Relaxed structures: Fm-3m Pt(110) on P21/c SrNb2O6(010)

8 cells of Pt(110) on 1 of SrNb2O6(010), with [001] along [100]; the film is strained by −1.1% and −2.4% in the plane and +3.2% along its normal. The learned potential PET-MAD placed the film on the substrate, for up to three pairs of terminations. DFT then relaxed up to 6 Å on each side of the interface, with the rest of the substrate held and the rest of the film rigid, and the same atoms of each slab alone.

The interface (Nb28O84Pt72Sr14), relaxed in r2SCAN+rVV10:
198
Lattice="7.6884 0 0 0.068 11.0025 0 0 0 46.08" pbc="T T F"
O 0.099 0.201 7.08
O 3.734 0.201 7.085
O 5.832 9.204 7.426
O 0.255 3.302 7.527
O 3.609 3.3 7.515
O 1.987 9.255 7.968
Nb 4.014 9.541 8.077
Nb 7.737 9.536 8.082
Nb 0.029 1.71 8.297
Nb 3.827 1.713 8.295
Sr 5.801 6.055 8.304
O 5.772 1.583 8.406
Sr 1.95 4.874 8.545
O 1.931 1.407 8.887
O 4.091 7.686 8.875
O 7.527 7.682 8.87
O 4.181 10.475 9.604
O 7.539 10.477 9.602
O 4.127 5.146 9.763
O 7.457 5.14 9.771
O 4.099 2.285 10.293
O 7.466 2.269 10.302
O 1.95 6.826 10.261
Nb 3.752 7.103 10.795
Nb 7.729 7.112 10.816
O 1.949 3.935 10.883
Sr 2.001 10.733 10.859
O 5.804 7.087 10.98
Sr 5.778 0.515 11.183
Nb 0.078 3.896 11.189
Nb 4.008 3.913 11.216
O 5.802 4.04 11.808
O 0.438 8.676 11.78
O 3.497 8.668 11.797
O 0.259 5.815 12.229
O 3.66 5.803 12.229
O 0.265 0.287 12.597
O 3.586 0.286 12.591
O 3.467 3.17 13.035
O 5.842 9.581 13.023
O 0.396 3.179 13.064
O 5.764 1.617 13.634
Sr 5.804 5.926 13.621
Nb 4.077 9.429 13.626
Nb 0.148 9.415 13.666
Nb 3.679 1.573 14.012
Nb 7.609 1.587 13.972
Sr 1.952 5.076 14.017
O 1.992 9.386 14.004
O 1.915 1.422 14.614
O 4.289 7.832 14.603
O 7.36 7.824 14.574
O 4.171 10.717 15.046
O 7.491 10.716 15.041
O 4.137 5.216 15.384
O 7.457 5.214 15.39
O 4.255 2.331 15.828
O 1.949 6.923 15.817
O 7.326 2.322 15.857
O 1.958 3.885 16.427
Nb 3.713 7.074 16.419
Sr 1.986 10.578 16.414
Nb 7.643 7.088 16.459
Sr 5.77 0.425 16.81
Nb 0.114 3.914 16.765
Nb 4.043 3.928 16.805
O 5.798 7.118 16.797
O 5.808 4.079 17.407
O 0.43 8.68 17.367
O 3.501 8.671 17.396
O 0.299 5.788 17.834
O 3.62 5.787 17.84
O 0.265 0.287 18.183
O 3.586 0.286 18.178
O 3.467 3.17 18.621
O 5.842 9.581 18.61
O 0.396 3.179 18.65
O 5.764 1.617 19.22
Sr 5.804 5.926 19.207
Nb 4.077 9.429 19.212
Nb 0.148 9.415 19.252
Nb 3.679 1.573 19.598
Nb 7.609 1.587 19.558
Sr 1.952 5.076 19.603
O 1.992 9.386 19.59
O 1.915 1.422 20.201
O 4.289 7.832 20.189
O 7.36 7.824 20.16
O 4.171 10.717 20.633
O 7.491 10.716 20.627
O 4.135 5.223 20.978
O 7.46 5.223 20.98
O 4.264 2.333 21.417
O 7.316 2.326 21.443
O 1.956 6.922 21.419
O 1.961 3.88 22.003
Nb 3.729 7.041 21.98
Nb 7.629 7.073 22.037
Sr 1.982 10.58 22.027
Sr 5.744 0.378 22.407
Nb 0.12 3.908 22.355
Nb 4.046 3.913 22.414
O 5.804 7.086 22.406
O 0.377 8.701 22.907
O 3.574 8.704 22.901
O 5.81 4.1 22.987
O 0.322 5.797 23.435
O 3.651 5.8 23.444
O 0.239 0.385 23.72
O 3.567 0.398 23.742
O 0.349 3.269 24.249
O 3.464 3.255 24.23
O 5.854 9.511 24.234
Nb 0.163 9.273 24.836
Nb 4.047 9.258 24.759
O 5.708 1.746 24.896
Sr 5.878 5.845 24.879
O 2.013 9.357 24.925
Nb 7.561 1.604 25.082
Sr 2.024 5.135 25.15
Nb 3.643 1.598 25.197
O 4.222 7.62 25.633
O 7.556 7.628 25.675
O 1.834 1.681 25.864
O 4.074 10.716 26.02
O 7.454 10.718 26.065
Pt 0.551 2.129 27.61
Pt 4.372 2.126 27.71
Pt 0.527 4.838 27.749
Pt 4.408 4.822 27.719
Pt 0.543 7.578 27.668
Pt 4.393 7.583 27.716
Pt 0.576 10.374 27.874
Pt 4.45 10.373 27.932
Pt 2.482 3.483 29.041
Pt 6.351 3.452 28.986
Pt 2.472 6.167 28.99
Pt 6.318 6.17 29.029
Pt 2.463 0.778 29.121
Pt 6.317 0.782 29.109
Pt 6.349 8.944 29.093
Pt 2.472 8.954 29.054
Pt 0.572 7.565 30.43
Pt 4.405 7.565 30.412
Pt 0.564 2.115 30.514
Pt 4.41 2.109 30.537
Pt 4.432 4.833 30.55
Pt 0.607 10.343 30.535
Pt 4.453 10.332 30.543
Pt 0.58 4.839 30.558
Pt 2.499 3.468 31.948
Pt 6.339 3.465 31.939
Pt 2.506 6.237 31.926
Pt 6.35 6.232 31.934
Pt 2.523 8.953 31.938
Pt 2.473 0.716 31.974
Pt 6.322 0.717 31.968
Pt 6.369 8.954 31.953
Pt 0.561 2.094 33.373
Pt 4.406 2.094 33.373
Pt 0.578 4.844 33.373
Pt 4.423 4.844 33.373
Pt 0.595 7.595 33.373
Pt 4.44 7.595 33.373
Pt 0.612 10.346 33.373
Pt 4.457 10.346 33.373
Pt 2.475 0.718 34.788
Pt 6.319 0.718 34.788
Pt 2.491 3.469 34.788
Pt 6.336 3.469 34.788
Pt 2.508 6.219 34.788
Pt 6.353 6.219 34.788
Pt 2.526 8.97 34.788
Pt 6.37 8.97 34.788
Pt 0.561 2.093 36.23
Pt 4.405 2.093 36.23
Pt 0.578 4.844 36.23
Pt 4.422 4.844 36.23
Pt 0.595 7.594 36.23
Pt 4.439 7.594 36.23
Pt 0.612 10.345 36.23
Pt 4.456 10.345 36.23
Pt 2.478 0.716 37.733
Pt 6.322 0.716 37.733
Pt 2.495 3.467 37.733
Pt 6.339 3.467 37.733
Pt 2.512 6.217 37.733
Pt 6.356 6.217 37.733
Pt 2.529 8.968 37.733
Pt 6.373 8.968 37.733
Pt 0.565 2.09 38.993
Pt 4.409 2.09 38.993
Pt 0.582 4.841 38.993
Pt 4.426 4.841 38.993
Pt 0.599 7.591 38.993
Pt 4.443 7.591 38.993
Pt 0.616 10.342 38.993
Pt 4.46 10.342 38.993

The strained slab of Fm-3m Pt(110) alone (Pt72), relaxed in r2SCAN+rVV10:
72
Lattice="7.6884 0 0 0.068 11.0025 0 0 0 25.6" pbc="T T F"
Pt 0.599 2.054 7.23
Pt 4.443 2.054 7.23
Pt 0.616 4.804 7.23
Pt 4.46 4.804 7.23
Pt 0.633 7.555 7.23
Pt 4.477 7.555 7.23
Pt 0.65 10.306 7.23
Pt 4.494 10.306 7.23
Pt 2.513 0.678 8.492
Pt 6.357 0.678 8.492
Pt 2.53 3.429 8.492
Pt 6.374 3.429 8.492
Pt 2.547 6.18 8.492
Pt 6.391 6.18 8.492
Pt 2.564 8.93 8.492
Pt 6.408 8.93 8.492
Pt 0.599 2.054 9.98
Pt 4.443 2.054 9.98
Pt 0.616 4.805 9.98
Pt 4.46 4.805 9.98
Pt 0.633 7.555 9.98
Pt 4.477 7.555 9.98
Pt 0.65 10.306 9.98
Pt 4.494 10.306 9.98
Pt 2.512 0.679 11.39
Pt 6.356 0.679 11.39
Pt 2.529 3.43 11.39
Pt 6.373 3.43 11.39
Pt 2.546 6.18 11.39
Pt 6.39 6.18 11.39
Pt 2.563 8.931 11.39
Pt 6.407 8.931 11.39
Pt 0.598 2.055 12.805
Pt 4.442 2.055 12.805
Pt 0.615 4.805 12.805
Pt 4.459 4.805 12.805
Pt 0.632 7.556 12.805
Pt 4.476 7.556 12.805
Pt 0.649 10.306 12.805
Pt 4.493 10.306 12.805
Pt 2.511 0.679 14.22
Pt 6.355 0.679 14.22
Pt 2.528 3.429 14.22
Pt 6.372 3.429 14.22
Pt 2.545 6.18 14.22
Pt 6.389 6.18 14.22
Pt 2.562 8.931 14.22
Pt 6.406 8.931 14.22
Pt 0.598 2.054 15.662
Pt 4.442 2.054 15.662
Pt 0.615 4.805 15.662
Pt 4.459 4.805 15.662
Pt 0.632 7.555 15.662
Pt 4.476 7.555 15.662
Pt 0.649 10.306 15.662
Pt 4.493 10.306 15.662
Pt 2.514 0.677 17.165
Pt 6.359 0.677 17.165
Pt 2.531 3.427 17.165
Pt 6.376 3.427 17.165
Pt 2.549 6.178 17.165
Pt 6.393 6.178 17.165
Pt 2.566 8.929 17.165
Pt 6.41 8.929 17.165
Pt 0.602 2.051 18.425
Pt 4.446 2.051 18.425
Pt 0.619 4.802 18.425
Pt 4.463 4.802 18.425
Pt 0.636 7.552 18.425
Pt 4.48 7.552 18.425
Pt 0.653 10.303 18.425
Pt 4.497 10.303 18.425
